Relaxed point defects in V3B2 (P4/mbm)

Each is one defect in a periodic cell, named by the atoms that it adds and removes. Nearby atoms may have rearranged, and its site needn't be the most stable one. Unless it was free, the lattice is the bulk crystal's, which may come from another functional.

One interstitial He atom (B32HeV48), relaxed in r2SCAN with the lattice free:
81
Lattice="-5.7081 -5.7071 -6.0314 -5.7085 5.7076 -6.0314 5.7081 5.7071 -6.0314" pbc="T T T"
B -6.344 3.49 -15.08
B -3.502 5.072 -15.066
V -6.731 1.841 -13.577
V -4.697 3.87 -13.57
V -1.842 4.685 -13.562
V -3.876 6.723 -13.566
B -7.955 0.637 -12.088
B -2.219 0.636 -12.066
B -5.081 2.225 -12.066
V -2.856 2.855 -12.06
B -6.346 3.496 -12.068
B -0.634 3.484 -12.059
B -3.492 5.075 -12.059
V -0.001 5.707 -12.051
B -2.225 6.339 -12.058
B -0.636 9.197 -12.061
V -7.618 -1.073 -10.555
V -1.84 -1.012 -10.555
He -6.179 0.149 -10.555
V -9.58 1.01 -10.555
V -3.84 1.036 -10.555
V -1.016 1.835 -10.555
V -6.764 1.911 -10.555
V -4.697 3.871 -10.555
V 1.014 3.871 -10.555
V -1.839 4.691 -10.555
V -3.874 6.723 -10.555
V -1.018 7.545 -10.555
V 1.007 9.577 -10.555
B 0.63 2.217 -9.051
B -0.634 3.484 -9.051
B -3.492 5.075 -9.05
B 2.223 5.077 -9.052
V -0.001 5.707 -9.058
B -2.225 6.339 -9.051
B -6.343 -2.223 -9.043
B -3.481 -0.632 -9.044
V -0.004 0 -9.047
B -7.955 0.637 -9.021
B -2.219 0.636 -9.044
B -5.081 2.225 -9.044
V -2.856 2.855 -9.05
V 2.851 2.859 -9.049
B -6.346 3.496 -9.041
B 0.628 7.93 -9.05
V 2.849 8.56 -9.049
V -5.687 -0.007 -8.921
V -6.724 -3.869 -7.537
V -4.688 -1.839 -7.53
V -1.84 -1.013 -7.538
V -3.868 1.02 -7.531
V -6.731 1.841 -7.533
V -1.016 1.838 -7.541
V -4.697 3.87 -7.54
V 1.02 3.868 -7.548
V -1.842 4.685 -7.547
V 3.868 4.694 -7.541
V -3.876 6.723 -7.544
V 1.84 6.727 -7.547
V 0.022 5.7 -6.158
B -5.078 -3.49 -6.028
V -2.857 -2.848 -6.03
B -3.485 -0.63 -6.027
V -0.002 0.001 -6.03
B -2.219 0.634 -6.029
B -5.08 2.223 -6.029
B 0.632 2.219 -6.035
V -2.859 2.853 -6.029
V 2.852 2.854 -6.029
B -0.635 3.484 -6.035
B -3.502 5.072 -6.044
B 2.227 5.075 -6.035
V 5.704 5.707 -6.031
V -1.838 -1.007 -4.524
V -3.874 1.016 -4.524
V -1.012 1.837 -4.524
V 1.042 3.844 -4.524
V -0.002 0.001 -3.017
B -2.219 0.634 -3.018
B 0.632 2.219 -3.012
V 2.852 2.854 -3.018
